Relaxed structures: P63/mmc Mg(0001) on Pa-3 PdSb2(100)

15 cells of Mg(0001) on 3 of PdSb2(100), with [11-20] along [011]; the film is strained by +1.3% and −2.5% in the plane and +0.4% along its normal. The learned potential PET-MAD placed the film on the substrate, for up to three pairs of terminations. DFT then relaxed up to 6 Å on each side of the interface, with the rest of the substrate held and the rest of the film rigid, and the same atoms of each slab alone.

The interface (Mg75Pd24Sb48), relaxed in r2SCAN+rVV10:
147
Lattice="6.4948 6.4948 0 -12.9896 6.4948 0 0 0 38.4" pbc="T T F"
Sb -0.945 1.539 7.385
Sb -8.805 4.782 7.382
Sb -2.31 4.782 7.382
Sb 4.185 4.782 7.382
Sb -7.439 8.034 7.385
Sb -0.945 8.034 7.385
Pd -9.701 7.057 8.348
Pd -3.206 7.057 8.348
Pd 3.288 7.057 8.348
Pd -6.542 3.813 8.354
Pd -0.047 3.813 8.354
Pd -6.542 10.308 8.354
Sb -4.092 2.986 8.755
Sb 2.402 2.986 8.755
Sb -12.15 6.236 8.754
Sb -5.655 6.236 8.754
Sb 0.84 6.236 8.754
Sb -4.092 9.48 8.755
Sb -0.89 2.385 10.46
Sb -8.851 5.631 10.455
Sb -2.357 5.631 10.455
Sb 4.138 5.631 10.455
Sb -7.385 8.88 10.46
Sb -0.89 8.88 10.46
Pd -3.272 3.265 11.298
Pd 3.223 3.265 11.298
Pd -12.965 6.514 11.3
Pd -6.47 6.514 11.3
Pd 0.025 6.514 11.3
Pd -3.272 9.76 11.298
Sb -5.674 4.068 12.094
Sb 0.821 4.068 12.094
Sb -10.563 7.316 12.094
Sb -4.068 7.316 12.094
Sb 2.426 7.316 12.094
Sb -5.674 10.563 12.094
Sb -0.794 0.776 13.734
Sb -2.418 4.03 13.709
Sb -7.298 7.271 13.718
Sb -0.794 7.265 13.721
Sb -8.931 10.518 13.725
Sb -2.451 10.506 13.715
Pd 0.007 3.209 14.52
Pd -9.744 6.442 14.5
Pd -3.219 6.459 14.502
Pd 3.269 6.452 14.522
Pd -6.507 9.704 14.522
Pd -0.013 9.699 14.485
Sb -4.084 2.369 15.255
Sb -5.634 5.599 15.26
Sb 0.842 5.622 15.342
Sb -10.566 8.85 15.316
Sb -4.074 8.851 15.324
Sb -5.671 12.101 15.35
Sb -0.851 2.405 16.968
Sb -8.931 5.63 16.955
Sb -2.406 5.706 17.001
Sb 4.113 5.666 17.029
Sb -7.366 8.895 16.973
Sb -0.802 8.951 16.969
Pd -3.215 3.309 17.671
Pd -6.566 6.489 17.676
Pd -9.687 9.777 17.828
Pd -0.048 0.06 17.926
Pd -0.048 6.575 17.898
Pd -3.197 9.73 17.862
Sb 0.871 4.148 18.371
Sb 2.425 7.45 18.44
Sb -5.623 10.614 18.448
Sb -5.586 4.172 18.475
Sb -10.604 7.382 18.463
Sb -4.227 7.354 18.467
Mg -1.593 8.142 19.797
Mg -8.825 4.848 19.971
Mg 4.569 6.436 20.294
Mg 0.12 2.137 20.448
Mg -3.036 2.953 20.447
Mg -0.875 5.131 20.381
Mg -6.636 6.926 20.451
Mg -7.599 9.932 20.459
Mg 2.469 4.254 20.691
Mg -4.438 9.203 20.729
Mg -5.411 12.284 20.743
Mg -3.741 5.909 20.85
Mg 1.174 7.225 20.904
Mg -9.557 7.777 20.953
Mg -6.122 3.737 21.124
Mg -2.559 9.518 23.01
Mg -1.088 3.412 23.089
Mg 4.205 4.712 23.139
Mg -1.823 6.497 23.087
Mg -0.214 0.415 23.184
Mg 1.966 2.514 23.231
Mg 1.125 5.479 23.25
Mg -10.089 5.969 23.246
Mg -4.856 7.386 23.233
Mg 3.292 7.701 23.157
Mg -7.867 8.253 23.241
Mg -5.765 10.387 23.234
Mg -4.041 4.265 23.284
Mg -7.09 5.313 23.275
Mg 0.317 8.557 23.425
Mg 0.251 2.16 25.796
Mg -2.78 3.026 25.796
Mg -5.811 3.892 25.796
Mg 2.416 4.325 25.796
Mg -8.842 4.758 25.796
Mg -0.615 5.191 25.796
Mg -3.646 6.057 25.796
Mg 4.581 6.49 25.796
Mg -6.677 6.923 25.796
Mg 1.55 7.356 25.796
Mg -9.708 7.789 25.796
Mg -1.481 8.222 25.796
Mg -4.512 9.088 25.796
Mg -7.543 9.954 25.796
Mg -5.378 12.119 25.796
Mg -0.152 0.394 28.398
Mg 2.013 2.559 28.398
Mg -1.018 3.425 28.398
Mg -4.049 4.291 28.398
Mg 4.178 4.724 28.398
Mg -7.08 5.157 28.398
Mg 1.147 5.59 28.398
Mg -10.111 6.023 28.398
Mg -1.884 6.456 28.398
Mg -4.915 7.322 28.398
Mg 3.312 7.755 28.398
Mg -7.946 8.188 28.398
Mg 0.281 8.621 28.398
Mg -2.75 9.487 28.398
Mg -5.781 10.353 28.398
Mg 0.251 2.16 31.022
Mg -2.78 3.026 31.022
Mg -5.81 3.892 31.022
Mg 2.416 4.325 31.022
Mg -8.841 4.758 31.022
Mg -0.615 5.191 31.022
Mg -3.645 6.057 31.022
Mg 4.581 6.49 31.022
Mg -6.676 6.923 31.022
Mg 1.55 7.356 31.022
Mg -9.707 7.789 31.022
Mg -1.481 8.222 31.022
Mg -4.511 9.088 31.022
Mg -7.542 9.954 31.022
Mg -5.377 12.119 31.022

The strained slab of P63/mmc Mg(0001) alone (Mg75), relaxed in r2SCAN+rVV10:
75
Lattice="6.4948 6.4948 0 -12.9896 6.4948 0 0 0 24" pbc="T T F"
Mg 0.267 2.166 6.779
Mg -2.763 3.033 6.779
Mg -5.794 3.902 6.785
Mg 2.432 4.331 6.778
Mg -8.826 4.766 6.781
Mg -0.599 5.198 6.779
Mg -3.627 6.064 6.775
Mg 4.597 6.496 6.78
Mg -6.659 6.93 6.778
Mg 1.566 7.364 6.78
Mg -9.69 7.795 6.776
Mg -1.463 8.23 6.781
Mg -4.494 9.095 6.777
Mg -7.527 9.96 6.78
Mg -5.361 12.126 6.776
Mg -0.128 0.392 9.403
Mg 2.039 2.554 9.401
Mg -0.992 3.423 9.402
Mg -4.023 4.287 9.403
Mg 4.204 4.721 9.403
Mg -7.055 5.152 9.401
Mg 1.174 5.588 9.402
Mg -10.087 6.02 9.403
Mg -1.858 6.453 9.403
Mg -4.89 7.317 9.399
Mg 3.338 7.752 9.402
Mg -7.92 8.183 9.402
Mg 0.306 8.617 9.404
Mg -2.725 9.483 9.403
Mg -5.757 10.347 9.402
Mg 0.262 2.162 11.999
Mg -2.769 3.028 11.999
Mg -5.8 3.894 11.999
Mg 2.427 4.327 11.999
Mg -8.831 4.76 11.999
Mg -0.604 5.193 11.999
Mg -3.635 6.059 11.999
Mg 4.592 6.492 11.999
Mg -6.666 6.925 11.999
Mg 1.561 7.358 11.999
Mg -9.697 7.791 11.999
Mg -1.47 8.224 11.999
Mg -4.501 9.09 11.999
Mg -7.532 9.956 11.999
Mg -5.367 12.121 11.999
Mg -0.141 0.397 14.602
Mg 2.024 2.562 14.602
Mg -1.007 3.428 14.602
Mg -4.038 4.293 14.602
Mg 4.189 4.726 14.602
Mg -7.069 5.16 14.602
Mg 1.158 5.593 14.602
Mg -10.1 6.025 14.602
Mg -1.873 6.458 14.602
Mg -4.904 7.324 14.602
Mg 3.323 7.757 14.602
Mg -7.935 8.19 14.602
Mg 0.292 8.623 14.602
Mg -2.739 9.489 14.602
Mg -5.77 10.355 14.602
Mg 0.262 2.163 17.225
Mg -2.768 3.029 17.225
Mg -5.799 3.894 17.225
Mg 2.427 4.327 17.225
Mg -8.83 4.761 17.225
Mg -0.604 5.194 17.225
Mg -3.634 6.059 17.225
Mg 4.592 6.492 17.225
Mg -6.665 6.925 17.225
Mg 1.561 7.358 17.225
Mg -9.696 7.791 17.225
Mg -1.47 8.224 17.225
Mg -4.5 9.09 17.225
Mg -7.531 9.956 17.225
Mg -5.366 12.121 17.225
